Relaxed surfaces of Ta2CoAu (P4/nmm)

Miller indices refer to the conventional cell with roughly a = 3.0 Å, c = 13.9 Å. A slab's termination, or an adsorbate's site, needn't be the most stable one. Unless it was free, the lattice is the bulk crystal's, which may come from another functional.

A (001) slab (8 Au, 8 Co and 16 Ta atoms), relaxed in r2SCAN:
32
Lattice="4.2357 0 0 0 8.4384 0 0 0 27.2313" pbc="T T F"
Au 3.177 0 7.489
Au 1.059 2.109 7.489
Au 3.177 4.219 7.489
Au 1.059 6.329 7.489
Ta 1.059 0 9.39
Ta 3.177 2.11 9.39
Ta 1.059 4.219 9.39
Ta 3.177 6.329 9.39
Co 1.059 2.127 11.041
Co 3.177 4.202 11.041
Co 1.059 6.346 11.041
Co 3.177 8.421 11.041
Ta 1.059 0.001 12.611
Ta 3.177 2.109 12.611
Ta 1.059 4.22 12.611
Ta 3.177 6.328 12.611
Ta 3.177 0.001 14.62
Ta 1.059 2.109 14.62
Ta 3.177 4.22 14.62
Ta 1.059 6.328 14.62
Co 3.177 2.127 16.19
Co 1.059 4.202 16.19
Co 3.177 6.346 16.19
Co 1.059 8.421 16.19
Ta 3.177 0 17.841
Ta 1.059 2.11 17.841
Ta 3.177 4.219 17.841
Ta 1.059 6.329 17.841
Au 1.059 0 19.742
Au 3.177 2.109 19.742
Au 1.059 4.219 19.742
Au 3.177 6.329 19.742
